Relaxed structures from a DFT study of these cases:
- butanethiol adsorbed on α-cristobalite SiO2(101) with 4.9 Cl per nm²
- the reaction Cl* + BuSH → SBu* + HCl (BuSH = butanethiol) on α-cristobalite SiO2(101) with 4.9 Cl per nm²
- the reaction BuSH → SBu* + H* (by S-H scission, opening one of the surface's Si-O bonds; BuSH = butanethiol) on α-cristobalite SiO2(101) with 4.9 Cl per nm²

They can include metastable forms and reference structures, such as a clean host or a free molecule. Learned potentials proposed many of the starting structures, and made any amorphous part.

A slab (Cl8H8O56Si32), relaxed in r2SCAN+rVV10 with the first 40 atoms held:
104
Lattice="12.8567 0 0 -2.0524 12.6918 0 0 0 30" pbc="T T F"
H 7.08 2.814 6
H 3.353 5.987 6
H -0.375 9.16 6
H 8.755 12.333 6
H 1.73 0.184 6.474
H 10.859 3.357 6.474
H 7.132 6.53 6.474
H 3.405 9.703 6.474
O 5.86 1.102 7.332
O 2.133 4.275 7.332
O 11.262 7.448 7.332
O 7.535 10.621 7.332
Si 6.589 2.542 7.355
Si 2.862 5.715 7.355
Si -0.866 8.888 7.355
Si 8.264 12.061 7.355
Si 2.254 0.295 7.843
O 9.267 0.518 7.774
Si 11.383 3.467 7.843
O 5.539 3.691 7.774
Si 7.656 6.64 7.843
O 1.812 6.864 7.774
Si 3.929 9.813 7.843
O 10.941 10.037 7.774
O 0 2.816 7.898
O 9.129 5.989 7.898
O 5.402 9.162 7.898
O 1.675 12.335 7.898
Si 5.232 0.017 8.345
O 2.383 1.84 8.29
Si 1.505 3.19 8.345
O 11.512 5.013 8.29
Si 10.634 6.363 8.345
O 7.785 8.186 8.29
Si 6.907 9.536 8.345
O 4.058 11.358 8.29
O 7.806 2.577 8.414
O 4.078 5.75 8.414
O 0.351 8.923 8.414
O 9.481 12.096 8.414
Si 9.103 1.719 8.842
Si 5.376 4.892 8.843
Si 1.649 8.064 8.843
Si 10.778 11.238 8.842
O 10.407 2.675 8.866
O 6.68 5.847 8.865
O 2.952 9.02 8.865
O -0.775 12.194 8.865
O 5.265 0.645 9.834
O 1.538 3.819 9.834
O 10.666 6.991 9.835
O 6.941 10.167 9.834
O 8.907 1.115 10.324
O 5.179 4.288 10.324
O 1.453 7.459 10.324
O 10.583 10.633 10.324
Si 6.45 9.915 11.349
Si 4.778 0.399 11.352
O 0.322 2.135 11.406
Si 1.051 3.572 11.352
O 9.453 5.305 11.408
Si 10.18 6.744 11.352
O 5.719 8.478 11.395
O 1.992 11.656 11.411
O 11.055 0.621 11.784
Si 9.579 1.277 11.785
O 3.74 1.558 11.779
O 7.327 3.794 11.785
Si 5.852 4.453 11.785
O 0.011 4.728 11.78
O 3.598 6.964 11.788
Si 2.124 7.624 11.785
O 9.139 7.899 11.78
O -0.13 10.138 11.789
Si -1.604 10.798 11.786
O 5.409 11.069 11.78
O 9.726 2.833 12.188
O 6.002 6.01 12.183
O 2.274 9.182 12.183
O -1.453 12.355 12.185
Si 12.536 0.977 12.321
Si 8.808 4.149 12.323
Si 5.081 7.324 12.317
Si 1.352 10.495 12.323
O 6.036 0.471 12.361
O 2.307 3.645 12.364
O 11.437 6.819 12.362
O 7.703 9.984 12.365
O 8.635 0.514 12.843
Si 3.584 2.776 12.831
O 4.906 3.696 12.846
Si -0.144 5.948 12.832
O 1.178 6.867 12.846
Si 8.983 9.118 12.832
O 10.303 10.041 12.843
Si 5.257 12.29 12.831
Cl 5.006 7.921 14.247
Cl 12.453 1.564 14.254
Cl 8.723 4.736 14.255
Cl 1.272 11.076 14.258
Cl 3.299 2.085 14.703
Cl -0.429 5.26 14.704
Cl 8.705 8.429 14.705
Cl 4.97 11.607 14.705

A slab (C4Cl8H18O56SSi32), relaxed in r2SCAN+rVV10 with the first 40 atoms held:
119
Lattice="12.8567 0 0 -2.0524 12.6918 0 0 0 30" pbc="T T F"
H 7.08 2.814 6
H 3.353 5.987 6
H -0.375 9.16 6
H 8.755 12.333 6
H 1.73 0.184 6.474
H 10.859 3.357 6.474
H 7.132 6.53 6.474
H 3.405 9.703 6.474
O 5.86 1.102 7.332
O 2.133 4.275 7.332
O 11.262 7.448 7.332
O 7.535 10.621 7.332
Si 6.589 2.542 7.355
Si 2.862 5.715 7.355
Si -0.866 8.888 7.355
Si 8.264 12.061 7.355
Si 2.254 0.294 7.843
O 9.266 0.518 7.774
Si 11.383 3.467 7.843
O 5.539 3.691 7.774
Si 7.656 6.64 7.843
O 1.812 6.864 7.774
Si 3.929 9.813 7.843
O 10.942 10.037 7.774
O 0 2.816 7.898
O 9.129 5.989 7.898
O 5.402 9.162 7.898
O 1.675 12.335 7.898
Si 5.232 0.017 8.345
O 2.383 1.84 8.29
Si 1.505 3.19 8.345
O 11.512 5.013 8.29
Si 10.634 6.363 8.345
O 7.785 8.186 8.29
Si 6.907 9.536 8.345
O 4.058 11.358 8.29
O 7.806 2.577 8.414
O 4.078 5.75 8.414
O 0.351 8.923 8.414
O 9.48 12.096 8.414
Si 9.107 1.721 8.839
Si 1.649 8.063 8.848
Si 10.779 11.239 8.846
O 10.404 2.684 8.865
Si 5.375 4.888 8.851
O 6.681 5.839 8.869
O 2.951 9.022 8.864
O -0.777 12.201 8.865
O 5.23 0.669 9.842
O 1.42 3.866 9.794
O 10.685 7.003 9.828
O 7.022 10.181 9.817
O 8.946 1.109 10.319
O 1.486 7.452 10.335
O 10.625 10.638 10.336
O 5.163 4.292 10.355
H 3.353 4.15 11.262
O 5.923 8.355 11.29
Si 6.614 9.807 11.328
Si 5.002 0.358 11.42
Si 1.237 3.596 11.375
O 9.695 5.176 11.389
Si 10.32 6.661 11.36
O 11.29 0.766 11.518
O 2.234 11.603 11.476
O 0.745 2.08 11.599
O 7.462 3.803 11.591
Si 9.749 1.215 11.719
O 3.716 6.966 11.684
O 0.01 10.18 11.697
Si 5.979 4.415 11.771
Si 2.222 7.581 11.773
Si -1.5 10.752 11.775
O 5.527 10.865 11.84
O 9.233 7.719 11.902
O 2.705 3.966 11.956
O 0.121 4.566 12.017
O 6.417 0.398 12.199
O 4.082 1.444 12.188
O 6.111 5.967 12.167
Si 5.199 7.283 12.244
O 2.347 9.124 12.224
Si 12.686 0.971 12.316
O 9.755 2.73 12.265
Si 8.903 4.087 12.27
O 11.634 6.782 12.286
O 7.893 9.889 12.306
Si 1.473 10.47 12.321
O -1.405 12.282 12.274
O 8.993 0.248 12.763
O 10.491 9.879 12.816
Si 5.529 12.158 12.801
O 5.176 3.678 12.934
Si -0.014 5.91 12.902
O 1.347 6.769 12.854
Si 9.131 9.016 12.858
Si 4.284 2.44 13.481
Cl 12.217 1.451 14.231
Cl 8.679 4.741 14.171
Cl 5.096 7.945 14.151
Cl 1.304 11.044 14.26
S 2.507 2.956 14.482
Cl 5.243 11.531 14.696
Cl -0.424 5.456 14.823
Cl 8.808 8.476 14.773
Cl 5.491 1.582 14.904
H 3.096 1.077 15.888
C 2.497 1.972 16.033
H 1.457 1.659 16.131
H 2.199 4.708 16.709
H 0.148 3.297 16.941
H 4.004 3.046 17.111
C 2.957 2.766 17.245
C 2.119 4.007 17.546
C 0.651 3.702 17.822
H 2.919 2.087 18.106
H 0.111 4.605 18.111
H 2.555 4.513 18.411
H 0.544 2.975 18.631

A slab (C4Cl8H18O56SSi32), relaxed in r2SCAN+rVV10 with the first 40 atoms held:
119
Lattice="12.8567 0 0 -2.0524 12.6918 0 0 0 30" pbc="T T F"
H 7.08 2.814 6
H 3.353 5.987 6
H -0.375 9.16 6
H 8.755 12.333 6
H 1.73 0.184 6.474
H 10.859 3.357 6.474
H 7.132 6.53 6.474
H 3.405 9.703 6.474
O 5.86 1.102 7.332
O 2.133 4.275 7.332
O 11.262 7.448 7.332
O 7.535 10.621 7.332
Si 6.589 2.542 7.355
Si 2.862 5.715 7.355
Si -0.866 8.888 7.355
Si 8.264 12.061 7.355
Si 2.254 0.295 7.843
O 9.267 0.518 7.774
Si 11.383 3.467 7.843
O 5.539 3.691 7.774
Si 7.656 6.64 7.843
O 1.812 6.864 7.774
Si 3.929 9.813 7.843
O 10.941 10.037 7.774
O 0 2.816 7.898
O 9.129 5.989 7.898
O 5.402 9.162 7.898
O 1.675 12.335 7.898
Si 5.232 0.017 8.345
O 2.383 1.84 8.29
Si 1.505 3.19 8.345
O 11.512 5.013 8.29
Si 10.634 6.363 8.345
O 7.785 8.186 8.29
Si 6.907 9.536 8.345
O 4.058 11.358 8.29
O 7.806 2.577 8.414
O 4.078 5.75 8.414
O 0.351 8.923 8.414
O 9.481 12.096 8.414
Si 9.103 1.719 8.842
Si 5.376 4.892 8.842
Si 1.649 8.064 8.845
Si 10.779 11.238 8.843
O 10.407 2.675 8.866
O 6.68 5.847 8.865
O 2.953 9.019 8.865
O -0.775 12.194 8.866
O 5.27 0.666 9.827
O 1.537 3.813 9.835
O 10.668 6.989 9.835
O 6.937 10.158 9.837
O 8.905 1.114 10.322
O 5.175 4.288 10.323
O 1.449 7.469 10.33
O 10.585 10.631 10.325
Si 4.766 0.389 11.334
Si 1.043 3.567 11.35
Si 10.171 6.744 11.348
O 1.99 11.637 11.322
O 0.3 2.137 11.41
O 9.44 5.307 11.406
O 5.721 8.471 11.416
Si 6.446 9.911 11.353
O 11.039 0.615 11.801
Si 9.565 1.277 11.788
O 3.717 1.53 11.788
O 7.319 3.792 11.788
Si 5.842 4.446 11.787
O 0.008 4.734 11.765
O 3.588 6.97 11.799
Si 2.116 7.632 11.795
O 9.132 7.904 11.765
O -0.134 10.141 11.81
Si -1.609 10.797 11.79
O 5.405 11.067 11.777
O 9.721 2.835 12.185
O 5.984 6 12.198
O 2.264 9.188 12.199
O -1.465 12.355 12.189
Si 12.522 0.976 12.327
Si 8.8 4.148 12.322
Si 5.071 7.32 12.336
Si 1.361 10.517 12.294
O 6.008 0.444 12.365
O 2.296 3.632 12.364
O 11.423 6.817 12.367
O 7.702 9.99 12.366
O 8.608 0.526 12.841
Si 3.571 2.758 12.832
O 4.897 3.672 12.837
Si -0.155 5.945 12.821
Si 8.976 9.115 12.825
O 10.3 10.035 12.847
Si 5.243 12.283 12.832
O 1.163 6.871 12.852
Cl 1.34 11.222 14.185
Cl 12.453 1.553 14.264
Cl 8.721 4.733 14.255
Cl 4.983 7.909 14.265
Cl 3.285 2.1 14.715
Cl -0.445 5.227 14.685
Cl 8.689 8.399 14.687
Cl 4.978 11.592 14.705
H -0.189 8.934 15.051
H -1.656 10.889 15.428
H 1.502 7.021 15.72
C -0.158 8.71 16.121
H -0.911 7.95 16.336
S 1.499 8.076 16.549
C -1.697 10.686 16.504
H 10.304 10.021 16.655
H 0.431 10.656 16.818
C -0.419 9.973 16.929
H 10.019 12.478 16.958
H -1.091 12.686 17.081
C -1.913 11.988 17.263
H -0.47 9.719 17.992
H 10.89 11.812 18.34
